Relaxed structures: SrRhAs

Films of SrRhAs with (001) faces were cut to different thicknesses. Each has the bulk's composition, and bare surfaces. Indices refer to the conventional cell of the ordered crystal (P213). The in-plane lattice was held at the bulk's, and all atoms relaxed.

SrRhAs (P213), relaxed in r2SCAN+SOC:
{"group": "P2_13", "cell": {"a": 6.528}, "sites": [["As", "4a", 0.0834, 0.5834, 0.9166], ["Rh", "4a", 0.1618, 0.3382, 0.6618], ["Sr", "4a", 0.1256, 0.1256, 0.1256]]}

The (001) surface of SrRhAs (P213), 6.5 Å film, relaxed in r2SCAN:
12
Lattice="6.5274 0 0 0 6.5274 0 0 0 18.3478" pbc="T T F"
As 4.037 3.634 6.686
Sr 0.818 2.894 6.905
Rh 2.551 5.219 7.559
Sr 4.209 0.891 8.09
As 0.416 5.924 8.182
Rh 5.267 4.284 8.677
Rh 1.261 1.021 9.671
As 6.111 2.66 10.166
Sr 2.319 4.154 10.258
Rh 3.977 1.956 10.789
Sr 5.71 6.158 11.442
As 2.491 0.37 11.662

The (001) surface of SrRhAs (P213), 6.5 Å film, relaxed in PBEsol:
12
Lattice="6.4808 0 0 0 6.4808 0 0 0 18.3478" pbc="T T F"
As 3.983 3.644 6.691
Sr 0.827 2.874 6.988
Rh 2.529 5.189 7.658
Sr 4.194 0.895 8.028
As 0.374 5.851 8.208
Rh 5.178 4.23 8.704
Rh 1.303 0.989 9.643
As 6.107 2.61 10.14
Sr 2.287 4.135 10.32
Rh 3.951 1.949 10.69
Sr 5.653 6.114 11.36
As 2.498 0.404 11.657

The (001) surface of SrRhAs (P213), 6.5 Å film, relaxed in r2SCAN+SOC:
12
Lattice="6.5285 0 0 0 6.5285 0 0 0 18.3478" pbc="T T F"
As 4.039 3.638 6.68
Sr 0.818 2.896 6.905
Rh 2.551 5.218 7.562
Sr 4.21 0.892 8.085
As 0.415 5.923 8.183
Rh 5.264 4.283 8.677
Rh 1.264 1.018 9.67
As 6.113 2.658 10.165
Sr 2.319 4.157 10.263
Rh 3.977 1.954 10.786
Sr 5.711 6.16 11.443
As 2.489 0.374 11.668

The (001) surface of SrRhAs (P213), 9.7 Å film, relaxed in r2SCAN:
18
Lattice="6.5274 0 0 0 6.5274 0 0 0 21.588" pbc="T T F"
As 3.837 3.331 6.726
Sr 0.725 2.658 6.916
Rh 2.532 5.155 7.445
As 0.421 5.856 8.127
Rh 5.21 4.27 8.435
Sr 4.115 0.833 8.503
Rh 1.073 0.965 9.702
Sr 2.478 4.045 10.143
As 6.016 2.733 10.172
As 2.753 0.531 11.416
Sr 5.742 5.746 11.445
Rh 4.337 2.299 11.886
Sr 0.852 2.43 13.085
Rh 1.946 5.521 13.153
As 3.685 3.935 13.461
Rh 5.796 4.636 14.143
Sr 3.989 0.605 14.672
As 0.573 6.46 14.862

The (001) surface of SrRhAs (P213), 9.7 Å film, relaxed in PBEsol:
18
Lattice="6.4808 0 0 0 6.4808 0 0 0 21.588" pbc="T T F"
As 3.799 3.332 6.743
Sr 0.725 2.647 6.99
Rh 2.521 5.133 7.525
As 0.392 5.812 8.129
Sr 4.095 0.849 8.524
Rh 5.152 4.235 8.475
Rh 1.092 0.948 9.696
As 5.989 2.699 10.176
Sr 2.454 4.014 10.178
As 2.748 0.541 11.412
Sr 5.694 5.707 11.41
Rh 4.333 2.293 11.892
Sr 0.855 2.391 13.064
Rh 1.911 5.486 13.113
As 3.632 3.909 13.459
Rh 5.762 4.588 14.064
Sr 3.966 0.593 14.598
As 0.558 6.389 14.845

The (001) surface of SrRhAs (P213), 9.7 Å film, relaxed in r2SCAN+SOC:
18
Lattice="6.5285 0 0 0 6.5285 0 0 0 21.588" pbc="T T F"
As 3.841 3.335 6.722
Sr 0.727 2.659 6.915
Rh 2.534 5.155 7.446
As 0.42 5.859 8.121
Rh 5.211 4.271 8.436
Sr 4.116 0.835 8.5
Rh 1.073 0.963 9.701
Sr 2.474 4.045 10.144
As 6.016 2.731 10.171
As 2.752 0.533 11.417
Sr 5.738 5.747 11.444
Rh 4.337 2.301 11.887
Sr 0.852 2.429 13.088
Rh 1.947 5.521 13.152
As 3.685 3.934 13.467
Rh 5.798 4.638 14.142
Sr 3.991 0.605 14.673
As 0.577 6.458 14.866

The (001) surface of SrRhAs (P213), 13.0 Å film, relaxed in r2SCAN:
24
Lattice="6.5274 0 0 0 6.5274 0 0 0 24.8283" pbc="T T F"
As 3.933 3.487 6.716
Sr 0.803 2.743 6.913
Rh 2.591 5.234 7.536
As 0.429 5.937 8.023
Sr 4.188 0.916 8.443
Rh 5.291 4.323 8.499
Rh 1.118 0.99 9.639
As 6.08 2.762 10.171
Sr 2.465 4.081 10.174
As 2.743 0.652 11.366
Sr 5.732 5.727 11.584
Rh 4.39 2.314 11.809
Rh 2.137 5.578 13.019
Sr 0.795 2.464 13.245
As 3.784 3.916 13.463
Sr 4.063 0.817 14.654
As 0.448 6.026 14.658
Rh 5.41 4.254 15.19
Rh 1.236 1.059 16.329
Sr 2.339 4.18 16.385
As 6.098 2.673 16.805
Rh 3.937 1.97 17.292
Sr 5.724 6.006 17.916
As 2.594 0.223 18.112

The (001) surface of SrRhAs (P213), 13.0 Å film, relaxed in PBEsol:
24
Lattice="6.4808 0 0 0 6.4808 0 0 0 24.8283" pbc="T T F"
As 3.897 3.473 6.748
Sr 0.805 2.72 7.001
Rh 2.58 5.203 7.606
As 0.412 5.887 8.044
Sr 4.163 0.922 8.487
Rh 5.23 4.293 8.543
Rh 1.124 0.97 9.655
As 6.053 2.733 10.18
Sr 2.442 4.054 10.22
As 2.737 0.65 11.374
Sr 5.689 5.677 11.586
Rh 4.377 2.304 11.815
Rh 2.104 5.545 13.014
Sr 0.792 2.437 13.242
As 3.744 3.89 13.454
Sr 4.039 0.813 14.609
As 0.427 5.973 14.648
Rh 5.357 4.21 15.173
Rh 1.251 1.052 16.285
Sr 2.317 4.162 16.341
As 6.069 2.646 16.784
Rh 3.901 1.962 17.222
Sr 5.676 5.961 17.828
As 2.583 0.233 18.08

The (001) surface of SrRhAs (P213), 13.0 Å film, relaxed in r2SCAN+SOC:
24
Lattice="6.5285 0 0 0 6.5285 0 0 0 24.8283" pbc="T T F"
As 3.935 3.48 6.712
Sr 0.804 2.743 6.912
Rh 2.596 5.232 7.527
As 0.437 5.934 8.032
Sr 4.19 0.914 8.447
Rh 5.29 4.328 8.492
Rh 1.118 0.995 9.641
As 6.08 2.768 10.168
Sr 2.467 4.084 10.172
As 2.746 0.651 11.366
Sr 5.734 5.726 11.587
Rh 4.392 2.316 11.807
Rh 2.137 5.58 13.021
Sr 0.795 2.462 13.241
As 3.782 3.915 13.463
Sr 4.061 0.82 14.656
As 0.448 6.032 14.66
Rh 5.41 4.26 15.188
Rh 1.239 1.063 16.336
Sr 2.339 4.179 16.381
As 6.092 2.67 16.797
Rh 3.932 1.967 17.302
Sr 5.724 6.007 17.916
As 2.593 0.215 18.116
